Relaxed point defects in CuBaSF (P4/nmm)

Each is one defect in a periodic cell, named by the atoms that it adds and removes. Nearby atoms may have rearranged, and its site needn't be the most stable one. Unless it was free, the lattice is the bulk crystal's, which may come from another functional.

Ba in place of one S atom (Ba17Cu16F16S15, charge -4), loosely relaxed in r2SCAN+rVV10:
64
Lattice="-8.1391 -8.1391 0 8.1391 -8.1391 0 0 -8.1391 9.016" pbc="T T T"
Cu -1.032 -15.261 0.024
Cu 1.036 -13.253 0.032
Cu -7.1 -9.133 0.031
Cu -5.176 -7.123 0.017
Cu -0.935 -11.176 0.095
Cu 2.912 -11.144 0.101
Cu -2.998 -9.098 0.101
Cu 5.077 -9.066 0.08
Cu -3.008 -5.153 0.103
Cu 5.07 -5.183 0.086
Cu -0.932 -3.061 0.096
Cu 2.914 -3.112 0.095
S -0.986 -13.246 1.354
S 3.048 -13.233 1.355
S -5.09 -9.155 1.353
S 7.155 -9.139 1.352
S -1.097 -9.277 1.474
S 3.164 -9.247 1.463
S -1.099 -4.969 1.469
S 3.164 -4.992 1.472
Ba 1.023 -7.122 2.676
Ba 1.022 -15.262 2.774
Ba -3.082 -15.264 2.898
Ba -7.118 -11.232 2.906
Ba -3.044 -11.206 2.922
Ba 5.096 -11.175 2.918
Ba 1.025 -11.149 2.905
Ba -3.01 -7.122 2.871
F 1.026 -17.317 4.439
F -1.04 -15.267 4.447
F 3.08 -15.259 4.443
F 1.024 -13.205 4.435
F -1.006 -19.363 4.545
F -3.088 -17.278 4.547
F -3.085 -13.245 4.547
F 5.122 -13.233 4.519
F -5.09 -11.247 4.539
F -1.005 -11.157 4.544
F 3.05 -11.139 4.537
F -3.022 -9.148 4.523
F 1.018 -9.099 4.504
F -0.973 -7.121 4.482
F 3.008 -7.122 4.494
F 1.017 -5.143 4.504
Ba -5.108 -13.271 6.209
Ba 7.138 -13.261 6.19
Ba -1.002 -9.12 6.189
Ba 3.03 -9.113 6.209
Ba -1.19 -17.459 6.326
Ba 3.198 -17.468 6.29
Ba 1.01 -15.258 6.254
Ba -1.187 -13.059 6.329
Ba 3.203 -13.058 6.283
S 1.002 -19.463 7.737
S -7.154 -15.262 7.738
S 1.004 -11.059 7.733
S -3.171 -15.263 7.828
S 5.164 -15.261 7.764
S -3.07 -19.344 7.892
S -3.073 -11.183 7.891
Cu 1.028 -17.032 8.696
Cu 2.804 -15.273 8.664
Cu -0.717 -15.237 8.673
Cu 1.069 -13.479 8.695

Ba in place of one S atom (Ba17Cu16F16S15, charge +3, atomic moments summing to 0.5 μB), loosely relaxed in r2SCAN+rVV10:
64
Lattice="-8.1391 -8.1391 0 8.1391 -8.1391 0 0 -8.1391 9.016" pbc="T T T"
Cu 1.013 -13.382 0.015
Cu 1.018 -9.778 0.034
Cu -7.128 -9.003 0.018
Cu 1.016 -4.469 0.05
Cu -1.66 -7.128 0.194
Cu 3.709 -7.111 0.165
S -0.955 -9.114 1.051
S 2.984 -9.095 1.05
S -0.957 -5.141 1.055
S 2.985 -5.139 1.061
S -0.961 -13.309 1.382
S 2.988 -13.302 1.386
S -5.153 -9.08 1.385
S 7.175 -9.076 1.384
Ba -3.053 -11.194 2.702
Ba 5.086 -11.185 2.703
Ba 1.002 -7.125 2.756
Ba -2.997 -15.263 2.91
Ba -7.123 -11.191 2.899
Ba 1.015 -11.188 2.9
Ba -3.186 -7.124 2.982
Ba 1.004 -15.262 3.164
F -1.045 -7.122 4.342
F 3.05 -7.122 4.342
F -2.986 -13.232 4.42
F 5.029 -13.183 4.429
F -5.018 -11.295 4.375
F 7.053 -11.28 4.371
F -1.088 -11.101 4.373
F 3.121 -11.086 4.378
F -3.111 -9.199 4.431
F 5.154 -9.151 4.426
F 1.014 -9.109 4.413
F 1.015 -5.136 4.41
F 1.01 -17.437 4.638
F 1.01 -13.082 4.64
F 2.675 -15.258 5.211
F -0.37 -15.259 5.495
Ba -5.103 -13.3 6.006
Ba 7.134 -13.292 5.999
Ba -1.007 -9.09 6
Ba 3.034 -9.081 6.008
Ba 3.151 -17.591 6.132
Ba 3.155 -12.927 6.134
Ba -1.133 -17.6 6.151
Ba -1.138 -12.918 6.151
S 5.172 -15.259 7.534
S 1.014 -19.589 7.59
S -7.126 -15.262 7.626
S -3.138 -15.26 7.554
S 1.011 -10.94 7.596
Ba 1.033 -15.261 7.766
S -3.062 -19.333 7.86
S -3.062 -11.186 7.861
Cu -0.967 -23.401 8.966
Cu -2.824 -21.426 8.971
Cu -0.952 -19.601 8.955
Cu 2.984 -19.603 8.953
Cu -5.158 -19.059 8.955
Cu -3.28 -17.226 8.985
Cu 5.312 -17.231 8.972
Cu -5.155 -15.259 8.989
Cu -3.275 -13.294 8.987
Cu -0.956 -10.924 8.961

Ba in place of one S atom (Ba17Cu16F16S15, charge +1, atomic moments summing to 0.5 μB), loosely relaxed in r2SCAN+rVV10:
64
Lattice="-8.1391 -8.1391 0 8.1391 -8.1391 0 0 -8.1391 9.016" pbc="T T T"
Cu 1.012 -13.121 0.03
Cu -5.006 -7.119 0.021
Cu 7.088 -7.123 0.012
Cu 1.012 -1.121 0.028
Cu -0.916 -11.223 0.07
Cu 2.938 -11.237 0.065
Cu -3.091 -9.032 0.075
Cu 5.13 -9.038 0.079
Cu -3.09 -5.211 0.075
Cu 5.131 -5.206 0.076
Cu -0.917 -3.022 0.066
Cu 2.942 -3.007 0.066
S 3.03 -13.239 1.344
S -1.038 -9.152 1.288
S 3.068 -9.16 1.276
S 7.148 -9.151 1.349
S -5.11 -9.143 1.342
S -1.036 -5.094 1.285
S 3.068 -5.087 1.274
S -0.992 -13.234 1.351
Ba 1.02 -15.26 2.734
Ba -3.054 -11.189 2.806
Ba 5.086 -11.196 2.806
Ba -3.09 -15.261 2.905
Ba -7.121 -11.215 2.926
Ba 1.019 -11.17 2.929
Ba -3.014 -7.121 2.923
Ba 1.02 -7.122 2.851
F -3.136 -13.197 4.479
F 5.164 -13.199 4.493
F -5.062 -11.232 4.501
F 3.079 -11.151 4.503
F 7.096 -11.248 4.491
F -1.044 -11.134 4.493
F -2.975 -9.183 4.496
F 5.002 -9.186 4.481
F 1.02 -9.137 4.53
F -0.984 -7.122 4.535
F 3.026 -7.122 4.535
F 1.02 -5.106 4.528
F -1.064 -15.261 4.641
F 3.082 -15.261 4.65
F 1.011 -17.299 4.666
F 1.011 -13.222 4.67
Ba -1.324 -17.548 6.206
Ba 3.349 -17.525 6.23
Ba 1.011 -15.261 6.198
Ba -5.137 -13.264 6.168
Ba 7.175 -13.268 6.171
Ba -1.324 -12.974 6.207
Ba 3.352 -12.996 6.231
Ba -0.963 -9.113 6.172
Ba 3.003 -9.118 6.17
S 1.012 -19.234 7.715
S -3.067 -15.261 7.694
S 5.142 -15.262 7.711
S 1.014 -11.287 7.715
S -7.105 -15.259 7.834
S -3.052 -19.33 7.916
S -3.054 -11.192 7.916
Cu -0.726 -15.265 8.876
Cu 2.758 -15.266 8.864
Cu 1.011 -17.034 8.965
Cu 1.013 -13.493 8.964

Ba in place of one S atom (Ba17Cu16F16S15, charge -1, atomic moments summing to 0.5 μB), loosely relaxed in r2SCAN+rVV10:
64
Lattice="-8.1391 -8.1391 0 8.1391 -8.1391 0 0 -8.1391 9.016" pbc="T T T"
Cu -1.029 -15.209 0.024
Cu 0.991 -13.212 0.025
Cu -7.064 -9.153 0.026
Cu -5.122 -7.162 0.024
Cu -3.067 -13.267 0.092
Cu 2.895 -11.27 0.08
Cu -5.11 -11.198 0.092
Cu -0.996 -11.168 0.091
Cu -3.013 -9.149 0.097
Cu 5.171 -9.002 0.077
Cu -3.135 -5.247 0.095
Cu -0.883 -2.945 0.085
S -0.995 -5.096 1.139
S 3.049 -9.146 1.175
S 3.022 -13.257 1.363
S -0.997 -13.231 1.367
S -5.087 -9.149 1.375
S 7.16 -9.115 1.36
S -1.123 -9.272 1.521
S 3.169 -4.975 1.5
Ba 5.091 -11.191 2.736
Ba 1.017 -7.115 2.705
Ba 1.017 -15.26 2.815
Ba -3.069 -15.233 2.918
Ba -7.094 -11.209 2.913
Ba 0.996 -11.177 2.927
Ba -3.029 -7.144 2.912
Ba -3.043 -11.204 2.986
F 5.16 -13.195 4.427
F 7.096 -11.27 4.425
F 3.087 -11.121 4.435
F 5.005 -9.185 4.426
F 1.017 -9.108 4.489
F -0.973 -7.117 4.486
F 3.007 -7.12 4.485
F 1.015 -5.127 4.49
F 1.034 -17.297 4.575
F 3.062 -15.289 4.582
F -1.032 -15.243 4.595
F -3.061 -13.239 4.617
F 0.999 -13.234 4.581
F -5.092 -11.204 4.601
F -1.007 -11.193 4.619
F -3.035 -9.153 4.598
Ba -1.242 -17.511 6.139
Ba 7.151 -13.259 6.142
Ba 3.016 -9.12 6.142
Ba -5.138 -13.279 6.176
Ba 3.272 -13.017 6.152
Ba -0.966 -9.106 6.174
Ba 3.256 -17.487 6.361
Ba 1.024 -15.258 6.356
Ba -1.241 -13.021 6.412
S 0.969 -19.384 7.724
S -3.158 -15.318 7.743
S 5.166 -15.213 7.724
S 1.061 -11.117 7.731
S -3.051 -19.337 7.84
S -7.134 -15.253 7.771
S -3.066 -11.185 7.919
Cu 0.797 -17.183 8.824
Cu -0.92 -15.543 8.774
Cu 2.913 -15.067 8.797
Cu 1.301 -13.311 8.81

Ba in place of one S atom (Ba17Cu16F16S15, charge -3, atomic moments summing to 0.6 μB), loosely relaxed in r2SCAN+rVV10:
64
Lattice="-8.1391 -8.1391 0 8.1391 -8.1391 0 0 -8.1391 9.016" pbc="T T T"
Cu 1.027 -13.224 0.018
Cu -7.092 -9.165 0.018
Cu -5.156 -7.132 0.017
Cu 7.092 -7.112 0.023
Cu -0.948 -11.179 0.097
Cu 2.901 -11.197 0.087
Cu -3.011 -9.101 0.098
Cu 5.113 -9.043 0.069
Cu -3.058 -5.178 0.082
Cu 5.064 -5.168 0.085
Cu 2.93 -3.114 0.097
Cu -0.921 -3.026 0.091
S -5.092 -9.164 1.35
S 3.099 -9.2 1.328
S -1.048 -5.043 1.324
S -0.995 -13.245 1.35
S 3.041 -13.241 1.354
S 7.151 -9.141 1.35
S -1.099 -9.266 1.467
S 3.153 -5.007 1.486
Ba 1.024 -7.124 2.734
Ba 1.021 -15.266 2.764
Ba 5.096 -11.181 2.838
Ba -3.077 -15.256 2.903
Ba -7.114 -11.221 2.917
Ba -3.046 -11.202 2.936
Ba 1.011 -11.159 2.908
Ba -3.019 -7.137 2.876
F 1.023 -13.224 4.446
F 1.026 -17.3 4.466
F -1.034 -15.254 4.475
F 3.073 -15.268 4.464
F 5.14 -13.217 4.471
F 7.112 -11.227 4.507
F 3.071 -11.127 4.485
F 5.047 -9.161 4.508
F 1.018 -9.113 4.514
F -0.983 -7.121 4.496
F 3.014 -7.13 4.505
F 1.009 -5.134 4.509
F -3.077 -13.241 4.569
F -5.091 -11.225 4.558
F -1.01 -11.18 4.566
F -3.033 -9.152 4.551
Ba -5.121 -13.263 6.207
Ba 7.134 -13.246 6.191
Ba 3.219 -13.049 6.222
Ba -0.996 -9.132 6.193
Ba 3.03 -9.133 6.207
Ba -1.192 -17.459 6.305
Ba 3.2 -17.469 6.326
Ba 1.012 -15.253 6.266
Ba -1.202 -13.066 6.366
S 0.986 -19.422 7.73
S 5.156 -15.244 7.745
S 1.016 -11.111 7.728
S -7.156 -15.266 7.761
S -3.173 -15.282 7.796
S -3.077 -19.346 7.881
S -3.073 -11.182 7.904
Cu 2.858 -15.167 8.726
Cu 1.021 -17.005 8.806
Cu -0.716 -15.289 8.766
Cu 1.151 -13.457 8.777

Ba in place of one Cu atom (Ba17Cu15F16S16, charge +1), loosely relaxed in r2SCAN+rVV10:
64
Lattice="-8.1391 -8.1391 0 8.1391 -8.1391 0 0 -8.1391 9.016" pbc="T T T"
Cu 3.05 -11.096 0.007
Cu -2.991 -9.269 0.041
Cu 1.085 -9.1 0.019
Cu -0.798 -7.089 0.049
Cu 1.103 -5.133 0.023
Cu -1.07 -3.122 0.007
Ba -5.437 -7.069 0.088
Cu -2.928 -4.987 0.087
Cu 0.987 -1.633 0.243
S 7.206 -9.077 1.215
S -0.959 -9.162 1.291
S 3.101 -9.088 1.304
S -0.906 -5.069 1.338
S -1.046 -13.259 1.359
S -5.017 -9.513 1.407
S 3.09 -5.157 1.352
S 3.287 -12.892 1.498
Ba -3.001 -7.135 2.837
Ba -3.062 -15.262 2.895
Ba -2.985 -11.258 2.926
Ba 1.046 -11.175 2.851
Ba 5.163 -11.027 2.891
Ba 1.047 -7.136 2.929
Ba 0.931 -15.286 3.046
Ba -7.087 -11.253 2.97
F 5.012 -13.191 4.34
F 3.071 -15.285 4.444
F -1.073 -7.132 4.436
F -0.992 -19.21 4.498
F -7.133 -13.228 4.532
F 1.01 -13.219 4.504
F -5.042 -11.197 4.535
F -0.969 -11.231 4.513
F 3.081 -11.145 4.504
F -3.058 -9.165 4.459
F 1.018 -9.178 4.511
F 1.029 -17.308 4.558
F -3.034 -17.226 4.601
F -5.067 -15.25 4.557
F -1.039 -15.269 4.561
F -3.038 -13.264 4.554
Ba 6.944 -13.141 5.946
Ba 3.09 -17.279 6.137
Ba -5.093 -13.16 6.102
Ba 3.066 -13.241 6.067
Ba -1.066 -9.186 6.095
Ba 3.041 -9.196 6.091
Ba -0.988 -17.281 6.218
Ba -1.006 -13.221 6.171
S -7.498 -15.07 7.256
S 1.048 -11.285 7.619
S -3.083 -19.349 7.693
S 1.052 -19.293 7.739
S 1.082 -15.253 7.665
S 5.039 -15.235 7.669
S -3.035 -11.16 7.719
S -2.857 -15.254 7.826
Cu 0.382 -21.251 8.653
Cu 7.065 -15.258 8.918
Cu -1.127 -19.276 9.005
Cu 5.096 -17.256 8.985
Cu 3.063 -15.244 9.007
Cu 5.102 -13.248 9.001
Cu 3.06 -11.418 8.985

Cu in place of one F atom (Ba16Cu17F15S16, charge +2), relaxed in r2SCAN+rVV10:
64
Lattice="-8.1391 -8.1391 0 8.1391 -8.1391 0 0 -8.1391 9.016" pbc="T T T"
Cu -3.01 -13.256 0.044
Cu -0.99 -11.217 0.006
Cu 3.033 -11.25 0.024
Cu -5.105 -11.13 0.023
Cu 5.135 -9.124 0.042
Cu 1.011 -4.956 0.046
Cu -0.985 -3.027 0.004
Cu 1.011 -9.29 0.054
Cu 3.223 -7.12 0.05
S -1.02 -13.215 1.286
S 3.066 -13.248 1.285
S -0.999 -9.161 1.275
S 3.065 -9.171 1.264
S 7.121 -9.171 1.291
S -5.072 -9.135 1.287
S -0.998 -5.084 1.273
S 3.062 -5.071 1.263
Ba 0.964 -15.261 2.507
Ba -2.98 -7.122 2.783
Ba 1.049 -7.122 2.84
Ba -3.024 -15.26 2.921
Ba -7.09 -11.152 2.916
Ba -3.061 -11.171 2.878
Ba 1.048 -11.232 2.917
Ba 5.079 -11.212 2.879
F -1.007 -7.122 4.446
F -1.001 -19.322 4.491
F 1.233 -16.979 4.504
F -0.874 -15.26 4.543
F 1.233 -13.539 4.504
F 4.988 -13.33 4.501
F -3.042 -13.214 4.502
F -5.083 -11.168 4.534
F -1.004 -11.201 4.49
F 3.057 -11.214 4.534
F 1.022 -9.162 4.473
F 5.099 -9.169 4.501
F -3.155 -9.051 4.502
F 3.062 -7.123 4.483
F 1.023 -5.083 4.474
Cu 0.978 -15.259 5.667
Ba 7.13 -13.254 6.087
Ba -5.1 -13.247 6.111
Ba -1.01 -9.128 6.085
Ba 3.04 -9.135 6.11
Ba -1.098 -17.388 6.185
Ba -1.1 -13.132 6.186
Ba 3.144 -17.435 6.303
Ba 3.145 -13.085 6.302
S 5.095 -15.259 7.649
S 1.013 -19.342 7.665
S -3.024 -15.259 7.681
S 1.014 -11.181 7.66
S -3.04 -19.323 7.756
S -7.13 -15.264 7.776
S 1.069 -15.263 7.816
S -3.039 -11.195 7.757
Cu -5.01 -15.265 8.938
Cu 7.038 -15.267 8.949
Cu 1.021 -21.29 8.957
Cu -3.061 -17.29 9.012
Cu -1.051 -15.263 9.011
Cu -3.061 -13.227 9.014
Cu 1.021 -9.237 8.96

Cu in place of one F atom (Ba16Cu17F15S16, charge +1, atomic moments summing to 0.5 μB), relaxed in r2SCAN+rVV10:
64
Lattice="-8.1391 -8.1391 0 8.1391 -8.1391 0 0 -8.1391 9.016" pbc="T T T"
Cu -3.024 -13.258 0.026
Cu -0.992 -11.194 -0.001
Cu 3.05 -11.24 0.025
Cu -5.09 -11.14 0.022
Cu 1.012 -9.25 0.034
Cu -3.062 -9.132 0.012
Cu 5.121 -9.125 0.026
Cu 3.161 -7.12 0.009
Cu -3.06 -5.114 0.019
Cu 1.013 -4.987 0.035
S -1.014 -13.221 1.276
S 3.059 -13.245 1.304
S 3.064 -9.157 1.265
S 7.128 -9.165 1.278
S -5.078 -9.139 1.305
S -1.013 -9.145 1.29
S -1.011 -5.098 1.294
S 3.062 -5.083 1.267
Ba 0.969 -15.262 2.637
Ba 1.028 -7.123 2.845
Ba -3.011 -15.262 2.904
Ba -7.115 -11.187 2.894
Ba -3.041 -11.192 2.858
Ba 1.023 -11.195 2.894
Ba 5.098 -11.191 2.859
Ba -3.046 -7.122 2.873
F -3.033 -17.295 4.502
F 1.052 -17.25 4.51
F -0.878 -15.26 4.54
F 1.05 -13.267 4.512
F 5.044 -13.26 4.498
F -3.035 -13.227 4.5
F -5.07 -11.219 4.485
F -1.02 -11.18 4.498
F 3.071 -11.164 4.486
F 7.12 -11.204 4.496
F -3.097 -9.123 4.497
F 1.024 -9.146 4.494
F -1.018 -7.123 4.47
F 3.065 -7.123 4.477
F 1.024 -5.099 4.493
Cu 1.356 -15.257 5.611
Ba -5.087 -13.248 6.117
Ba 7.133 -13.241 6.11
Ba -1.007 -9.142 6.11
Ba 3.053 -9.134 6.117
Ba 3.141 -17.467 6.234
Ba -1.047 -17.347 6.153
Ba -1.049 -13.175 6.153
Ba 3.141 -13.053 6.234
S 1.024 -19.349 7.698
S -7.12 -15.264 7.749
S -3.05 -15.261 7.677
S 5.086 -15.261 7.654
S 1.023 -11.172 7.694
S -3.026 -19.311 7.762
S 1.006 -15.259 7.799
S -3.026 -11.213 7.765
Cu 1.028 -21.329 8.98
Cu -5.032 -15.263 8.968
Cu -1.102 -15.258 9.014
Cu 7.055 -15.264 8.96
Cu -0.989 -11.191 9.015
Cu 1.03 -9.198 8.983

Cu in place of one S atom (Ba16Cu17F16S15, charge +1), relaxed in r2SCAN+rVV10:
64
Lattice="-8.1391 -8.1391 0 8.1391 -8.1391 0 0 -8.1391 9.016" pbc="T T T"
Cu -5.09 -7.124 0.002
Cu 1.018 -9.326 0.05
Cu -1.193 -7.121 0.062
Cu 3.234 -7.121 0.069
Cu 1.016 -4.911 0.055
S 3.044 -9.153 1.226
S -1.007 -9.149 1.224
S -1.01 -5.094 1.227
S 3.046 -5.091 1.225
S -1.007 -13.236 1.305
S 3.044 -13.236 1.306
S 7.133 -9.15 1.305
S -5.097 -9.149 1.307
Ba 1.019 -7.123 2.835
Ba -3.027 -15.264 2.905
Ba 1.018 -15.262 2.918
Ba -7.12 -11.171 2.903
Ba -3.05 -11.191 2.853
Ba 1.021 -11.213 2.903
Ba 5.087 -11.19 2.855
Ba -3.073 -7.126 2.911
F -3.052 -13.218 4.491
F 5.088 -13.214 4.491
F -5.074 -11.194 4.491
F -1.025 -11.193 4.49
F 3.066 -11.194 4.492
F 7.115 -11.196 4.49
F -3.052 -9.172 4.492
F 1.018 -9.154 4.471
F 5.088 -9.168 4.492
F -1.012 -7.123 4.472
F 3.049 -7.124 4.468
F 1.018 -5.093 4.471
F 1.017 -17.29 4.555
F -1.009 -15.263 4.559
F 3.043 -15.262 4.555
F 1.018 -13.232 4.556
Ba -1.041 -17.325 6.144
Ba 3.074 -17.318 6.143
Ba -5.094 -13.236 6.103
Ba -1.04 -13.203 6.146
Ba 3.076 -13.206 6.144
Ba 7.13 -13.235 6.105
Ba -1.009 -9.149 6.103
Ba 3.045 -9.15 6.101
S -3.052 -19.331 7.716
S 1.019 -19.344 7.686
S -7.121 -15.261 7.716
S -3.063 -15.261 7.673
S 5.099 -15.263 7.675
S -3.051 -11.194 7.712
S 1.018 -11.178 7.689
Cu 1.021 -15.255 8.077
Cu -1.009 -23.403 9.014
Cu -2.986 -21.376 9.007
Cu 1.019 -21.381 8.999
Cu -1.012 -19.399 8.997
Cu 3.054 -19.398 8.995
Cu -5.086 -19.263 8.997
Cu -3.12 -17.283 9.013
Cu 5.15 -17.291 9.01
Cu -3.118 -13.237 9.01
Cu -1.017 -11.127 8.999
Cu 1.018 -9.142 8.998

Cu in place of one S atom (Ba16Cu17F16S15, charge -1), loosely relaxed in r2SCAN+rVV10:
64
Lattice="-8.1391 -8.1391 0 8.1391 -8.1391 0 0 -8.1391 9.016" pbc="T T T"
Cu -0.943 -15.246 0.006
Cu 1.012 -13.301 0.016
Cu -2.976 -13.131 0.041
Cu -1.094 -11.258 0.028
Cu 3.004 -11.271 0.009
Cu -5.011 -11.12 0.03
Cu -3.127 -9.256 0.049
Cu -7.108 -9.09 0.013
Cu 5.149 -9.1 0.015
Cu -5.16 -7.134 0.009
Cu -3.119 -5.144 0.015
Cu -0.966 -2.969 0.005
S 3.013 -9.138 1.108
S -0.976 -5.101 1.104
S 3.032 -13.251 1.335
S 7.144 -9.13 1.328
S -0.99 -13.25 1.355
S -5.113 -9.131 1.358
S -1.168 -9.313 1.48
S 3.209 -4.927 1.476
Ba 5.089 -11.191 2.744
Ba 1.02 -7.117 2.662
Ba -3.047 -15.238 2.871
Ba -7.098 -11.184 2.878
Ba 0.999 -11.202 2.881
Ba -3.055 -7.142 2.871
Ba 1.019 -15.258 2.953
Ba -3.049 -11.2 3.105
F 5.138 -13.208 4.411
F 7.105 -11.248 4.409
F 3.075 -11.14 4.413
F 5.034 -9.172 4.41
F 1.007 -9.117 4.42
F -0.979 -7.132 4.42
F 3.016 -7.111 4.418
F 1.028 -5.124 4.425
F 1.02 -17.297 4.563
F -1.023 -15.263 4.558
F 3.06 -15.263 4.556
F -2.995 -13.286 4.638
F 1.015 -13.226 4.562
F -0.962 -11.253 4.638
F -5.138 -11.134 4.633
F -3.107 -9.103 4.628
Ba -1.091 -17.377 6.05
Ba 3.123 -13.154 6.05
Ba 7.154 -13.26 6.069
Ba -5.106 -13.244 6.115
Ba -0.998 -9.14 6.115
Ba 3.019 -9.121 6.068
Ba 2.98 -17.219 6.332
Ba -0.944 -13.305 6.342
S 0.972 -19.447 7.723
S -3.054 -19.332 7.668
S -7.122 -15.261 7.677
S -3.165 -15.31 7.734
S 5.201 -15.215 7.727
S -3.056 -11.193 7.726
S 1.065 -11.08 7.721
Cu 1.016 -15.262 8.045
Cu -1.156 -15.746 8.811
Cu 3.195 -14.798 8.82
Cu 0.613 -17.444 8.851
Cu 1.44 -13.084 8.853

Cu in place of one S atom (Ba16Cu17F16S15, charge -3, atomic moments summing to 0.9 μB), relaxed in r2SCAN+rVV10:
64
Lattice="-8.1391 -8.1391 0 8.1391 -8.1391 0 0 -8.1391 9.016" pbc="T T T"
Cu -0.915 -15.249 0.004
Cu 1.031 -13.29 0.041
Cu -3.009 -13.116 0.04
Cu 3.026 -11.261 0.025
Cu -5.001 -11.174 0.034
Cu -1.086 -11.206 0.029
Cu -3.059 -9.231 0.045
Cu 5.096 -9.157 0.029
Cu -7.105 -9.04 0.029
Cu -5.165 -7.125 0.018
Cu -3.065 -5.105 0.026
Cu -1.011 -3.069 0.016
S -0.999 -13.243 1.345
S 3.133 -9.295 1.335
S -5.098 -9.151 1.342
S 7.147 -9.135 1.326
S 3.029 -13.271 1.355
S -1.122 -4.999 1.365
S -1.175 -9.32 1.51
S 3.214 -4.926 1.508
Ba 1.022 -7.129 2.57
Ba -3.079 -15.269 2.822
Ba -7.119 -11.219 2.84
Ba -3.019 -7.139 2.848
Ba 1.019 -15.274 2.95
Ba 1.009 -11.161 2.85
Ba 5.091 -11.192 2.875
Ba -3.045 -11.194 3.086
F -1.077 -15.254 4.45
F 1.006 -9.102 4.441
F -0.96 -7.137 4.434
F 3.006 -7.12 4.419
F 1.024 -5.143 4.432
F 1.036 -17.357 4.466
F 3.109 -15.284 4.461
F 5.124 -13.251 4.479
F 1.002 -13.178 4.457
F 7.142 -11.234 4.483
F 3.033 -11.148 4.483
F 5.045 -9.137 4.48
F -3.025 -13.299 4.589
F -5.147 -11.163 4.599
F -0.957 -11.216 4.612
F -3.081 -9.101 4.612
Ba -1.019 -17.299 6.065
Ba -5.096 -13.251 6.117
Ba 7.141 -13.26 6.096
Ba 3.057 -13.223 6.061
Ba -1.008 -9.136 6.139
Ba 3.029 -9.121 6.1
Ba 2.979 -17.221 6.304
Ba -0.948 -13.307 6.274
S 0.99 -19.464 7.749
S -3.053 -19.323 7.655
S -7.113 -15.247 7.66
S -3.059 -11.206 7.714
S -3.173 -15.281 7.768
Cu 1.031 -15.252 7.821
S 5.209 -15.244 7.783
S 1.025 -11.044 7.763
Cu 0.647 -17.373 8.8
Cu -1.087 -15.638 8.764
Cu 3.136 -14.801 8.775
Cu 1.358 -13.113 8.771

Cu in place of one S atom (Ba16Cu17F16S15, charge -2, atomic moments summing to 0.4 μB), relaxed in r2SCAN+rVV10:
64
Lattice="-8.1391 -8.1391 0 8.1391 -8.1391 0 0 -8.1391 9.016" pbc="T T T"
Cu -0.927 -15.257 0.013
Cu 1.031 -13.285 0.038
Cu -2.99 -13.111 0.048
Cu 3.013 -11.266 0.036
Cu -1.093 -11.239 0.031
Cu -4.994 -11.135 0.032
Cu -3.096 -9.242 0.04
Cu -7.1 -9.064 0.018
Cu 5.123 -9.137 0.041
Cu -5.159 -7.138 0.011
Cu -3.091 -5.116 0.004
S -0.987 -5.116 1.131
S 3.05 -13.284 1.346
S 3.16 -9.299 1.337
S 7.169 -9.157 1.329
S -0.993 -13.253 1.354
S -5.102 -9.146 1.352
S -1.187 -9.333 1.505
S 3.22 -4.913 1.503
Ba 1.045 -7.147 2.603
Ba -3.07 -15.271 2.834
Ba 5.131 -11.238 2.814
Ba 1.018 -15.264 2.945
Ba -7.094 -11.209 2.864
Ba 1.021 -11.182 2.856
Ba -3.033 -7.152 2.863
Ba -3.069 -11.189 3.102
F 3.074 -11.154 4.44
F 5.052 -9.175 4.439
F 0.999 -9.113 4.436
F -0.962 -7.138 4.424
F 3.012 -7.111 4.426
F 1.025 -5.143 4.426
F 1.022 -17.316 4.519
F -1.062 -15.253 4.478
F 3.073 -15.27 4.51
F 5.15 -13.256 4.454
F 1.002 -13.192 4.487
F 7.147 -11.256 4.461
F -3.031 -13.293 4.59
F -0.966 -11.215 4.601
F -5.154 -11.116 4.647
F -3.126 -9.094 4.643
Ba -1.067 -17.328 6.049
Ba 3.086 -13.178 6.039
Ba 7.152 -13.267 6.098
Ba -5.107 -13.229 6.115
Ba -1.023 -9.134 6.128
Ba 3.03 -9.129 6.063
Ba -0.974 -13.282 6.27
Ba 2.927 -17.16 6.367
S -3.053 -19.328 7.653
S -7.118 -15.252 7.673
S -3.178 -15.298 7.728
S -3.066 -11.196 7.714
S 1.044 -11.058 7.722
S 0.981 -19.431 7.767
S 5.188 -15.232 7.788
Cu 1.006 -15.232 7.916
Cu 0.592 -17.369 8.838
Cu -1.158 -15.678 8.778
Cu 3.14 -14.763 8.813
Cu 1.416 -13.057 8.799
Cu -1 -11.162 9.01
